Monoclinic Hf2TiSi2 from first principles

This crystal was derived from Hf2NiSi2 (C2/m; itself a constructed crystal) by replacing Ni by Ti.

How was it computed?
We optimised the atoms and lattice with plane-wave r2SCAN, keeping the symmetry. For comparison we relaxed it with the hybrid HSE06, PBEsol and the machine-learned potential PET-OMat-S.

Computing times, on virtual CPUs of a shared AMD EPYC server
Method | k-points | One run
r2SCAN | 10×10×4 | 2.1 min on 1 CPU
PBEsol | 10×10×4 | 78 s on 1 CPU
r2SCAN+rVV10 | 10×10×4 | 87 s on 4 CPUs
HSE06 | 10×10×4 | 62 s on 12 CPUs
PET-OMat-S | n/a | under 1 s on 1 CPU
One run is the wall time to compute the 10-atom cell from scratch, at fixed geometry with those k-points, plus any analysis of its bands, orbitals and charges, which differs between methods.

HSE06 tends to make a metal's bands too wide and its moments too large, so a GGA is often nearer to measurement. The density of states is a broadened average over interpolated bands, and can be 20% or more from the value at the Fermi level itself.

What does the calculation predict?
Property | r2SCAN | HSE06 | PBEsol | PET-OMat-S
Formation energy (eV/atom) | −0.718 | −0.746 | −0.740 | −0.688
Volume per atom (Å³) | 17.36 | 17.38 | 17.03 | 17.52
Bulk modulus (GPa) | 147 | n/a | 148 | 141
Density of states at E_F (states/eV per atom) | 0.56 | 0.42 | 0.61 | n/a
Shear modulus (GPa) | 83 | n/a | 80 | 71
Debye temperature from elasticity (K) | 391 | n/a | 384 | 364
Highest phonon at Γ (cm⁻¹) | n/a | n/a | 506 | 493

It has no band gap in r2SCAN, and the states at the Fermi level are mainly Hf d and Ti d. It has none in HSE06 either.

What is known of its stability?
At 0 K, PBEsol finds no imaginary vibration at the zone centre.

Where are the atoms?
data_Hf2TiSi2
_symmetry_space_group_name_H-M 'C2/m'
_symmetry_Int_Tables_number 12
_cell_length_a 10.821
_cell_length_b 3.757
_cell_length_c 9.691
_cell_angle_alpha 90
_cell_angle_beta 118.22
_cell_angle_gamma 90
loop_
_atom_site_label
_atom_site_fract_x
_atom_site_fract_y
_atom_site_fract_z
Si1 0.6217 0 0.0646
Si2 0.5182 0 0.3881
Ti1 0.2832 0 0.1304
Hf1 0.0139 0 0.1839
Hf2 0.195 0 0.6062